Relaxed surfaces of LiH3Co (Pm-3m)

Miller indices refer to the conventional cell with roughly a = 3.2 Å. A slab's termination, or an adsorbate's site, needn't be the most stable one. Unless it was free, the lattice is the bulk crystal's, which may come from another functional.

A (100) slab (3 Co, 9 H and 3 Li atoms, net moment 3 μB), relaxed in r2SCAN with the first 7 atoms held:
15
Lattice="3.2216 0 0 0 3.2216 0 0 0 22.1139" pbc="T T F"
H 1.611 1.611 5.784
Li 0 0 6.087
H 1.611 0 7.427
H 0 1.611 7.427
Co 1.611 1.611 7.37
Li 0 0 9.002
H 1.611 1.611 9.002
H 1.611 0 10.609
H 0 1.611 10.609
Co 1.611 1.611 10.607
H 1.611 1.611 12.188
Li 0 0 12.374
Co 1.611 1.611 13.804
H 1.611 0 13.954
H 0 1.611 13.954

A (100) slab (3 Co, 9 H and 3 Li atoms, net moment 3 μB), relaxed in r2SCAN with the first 8 atoms held:
15
Lattice="3.2216 0 0 0 3.2216 0 0 0 22.1139" pbc="T T F"
H 1.611 0 5.65
H 0 1.611 5.65
Co 1.611 1.611 5.804
Li 0 0 7.234
H 1.611 1.611 7.421
H 1.611 0 9.002
H 0 1.611 9.002
Co 1.611 1.611 9.002
Li 0 0 10.499
H 1.611 1.611 10.625
H 1.611 0 12.182
H 0 1.611 12.182
Co 1.611 1.611 12.24
Li 0 0 13.501
H 1.611 1.611 13.818

A (100) slab with H added as an adsorbate (12 Co, 37 H and 12 Li atoms, net moment 11 μB), relaxed in r2SCAN with the first 28 atoms held:
61
Lattice="6.4431 0 0 0 6.4431 0 0 0 22.1139" pbc="T T F"
H 1.611 1.611 5.784
H 4.832 1.611 5.784
H 1.611 4.832 5.784
H 4.832 4.832 5.784
Li 0 0 6.087
Li 3.222 0 6.087
Li 0 3.222 6.087
Li 3.222 3.222 6.087
H 1.611 0 7.427
H 4.832 0 7.427
H 0 1.611 7.427
Co 1.611 1.611 7.37
H 3.222 1.611 7.427
Co 4.832 1.611 7.37
H 1.611 3.222 7.427
H 4.832 3.222 7.427
H 0 4.832 7.427
Co 1.611 4.832 7.37
H 3.222 4.832 7.427
Co 4.832 4.832 7.37
Li 0 0 9.002
Li 3.222 0 9.002
H 1.611 1.611 9.002
H 4.832 1.611 9.002
Li 0 3.222 9.002
Li 3.222 3.222 9.002
H 1.611 4.832 9.002
H 4.832 4.832 9.002
H 4.832 0.002 10.618
Co 1.611 1.611 10.607
H 3.223 1.611 10.573
Co 4.832 1.611 10.601
H 6.442 1.611 10.573
H 1.611 3.223 10.573
H 4.832 3.219 10.618
H 0.002 4.832 10.618
Co 1.611 4.832 10.601
H 3.219 4.832 10.618
Co 4.832 4.832 10.604
H 1.611 6.442 10.573
H 1.611 1.611 12.193
H 4.832 1.611 12.178
H 1.611 4.832 12.178
H 4.832 4.832 12.181
Li 0.009 0.009 12.411
Li 3.213 0.009 12.411
Li 0.009 3.213 12.411
Li 3.213 3.213 12.411
Co 1.611 1.611 13.814
Co 4.832 1.611 13.798
Co 1.611 4.832 13.798
Co 4.832 4.832 13.794
H 4.832 3.225 13.919
H 3.225 4.832 13.919
H 6.44 4.832 13.919
H 4.832 6.44 13.919
H 1.611 0.026 13.956
H 0.026 1.611 13.956
H 3.196 1.611 13.956
H 1.611 3.196 13.956
H 1.611 1.611 15.27

A (100) slab with H added as an adsorbate (12 Co, 37 H and 12 Li atoms, net moment 13 μB), relaxed in r2SCAN with the first 28 atoms held:
61
Lattice="6.4431 0 0 0 6.4431 0 0 0 22.1139" pbc="T T F"
H 1.611 1.611 5.784
H 4.832 1.611 5.784
H 1.611 4.832 5.784
H 4.832 4.832 5.784
Li 0 0 6.087
Li 3.222 0 6.087
Li 0 3.222 6.087
Li 3.222 3.222 6.087
H 1.611 0 7.427
H 4.832 0 7.427
H 0 1.611 7.427
Co 1.611 1.611 7.37
H 3.222 1.611 7.427
Co 4.832 1.611 7.37
H 1.611 3.222 7.427
H 4.832 3.222 7.427
H 0 4.832 7.427
Co 1.611 4.832 7.37
H 3.222 4.832 7.427
Co 4.832 4.832 7.37
Li 0 0 9.002
Li 3.222 0 9.002
H 1.611 1.611 9.002
H 4.832 1.611 9.002
Li 0 3.222 9.002
Li 3.222 3.222 9.002
H 1.611 4.832 9.002
H 4.832 4.832 9.002
H 3.222 1.611 10.521
H 0 1.611 10.598
Co 1.616 1.611 10.619
Co 4.827 1.611 10.619
H 1.606 3.226 10.612
H 4.837 3.226 10.612
H 0 4.832 10.606
Co 1.614 4.832 10.603
H 3.222 4.832 10.628
Co 4.829 4.832 10.603
H 1.606 6.438 10.612
H 4.837 6.438 10.612
H 1.839 1.611 12.217
H 4.604 1.611 12.217
Li 0 3.379 12.242
H 1.591 4.832 12.186
H 4.852 4.832 12.186
Li 0 6.286 12.242
Li 3.222 3.23 12.464
Li 3.222 6.435 12.464
H 0 1.611 13.078
Co 1.46 1.611 13.803
Co 4.983 1.611 13.803
Co 1.592 4.832 13.816
Co 4.851 4.832 13.816
H 1.582 3.231 13.934
H 4.861 3.231 13.934
H 1.582 6.434 13.934
H 4.861 6.434 13.934
H 3.222 1.611 13.962
H 0 4.832 14.036
H 3.222 4.832 13.956
H 0 1.611 14.642
